Relaxed point defects in SiFe2Co (F-43m)

Each is one defect in a periodic cell, named by the atoms that it adds and removes. Nearby atoms may have rearranged, and its site needn't be the most stable one. Unless it was free, the lattice is the bulk crystal's, which may come from another functional.

One interstitial H atom (Co4Fe8HSi4, net moment 21.5 μB), relaxed in r2SCAN with the lattice free:
17
Lattice="0.0028 -0.0167 -5.6426 5.5693 -0.0028 -0.0027 0.0028 -5.6005 -0.0168" pbc="T T T"
Si 0.033 -5.616 -5.623
Fe 0.03 -2.807 -5.618
Si 2.818 -2.795 -5.602
Fe 2.819 -0.065 -5.534
Fe 1.427 -4.213 -4.21
Co 4.21 -4.209 -4.212
Co 1.401 -1.431 -4.207
Fe 4.229 -1.432 -4.208
Si 2.822 -0.071 -2.915
Fe 0.031 -5.608 -2.804
Si 0.034 -2.808 -2.795
Fe 2.817 -2.795 -2.804
H 2.797 -4.837 -1.385
Co 1.375 -4.178 -1.376
Fe 4.232 -4.19 -1.382
Fe 1.431 -1.394 -1.387
Co 4.204 -1.402 -1.387
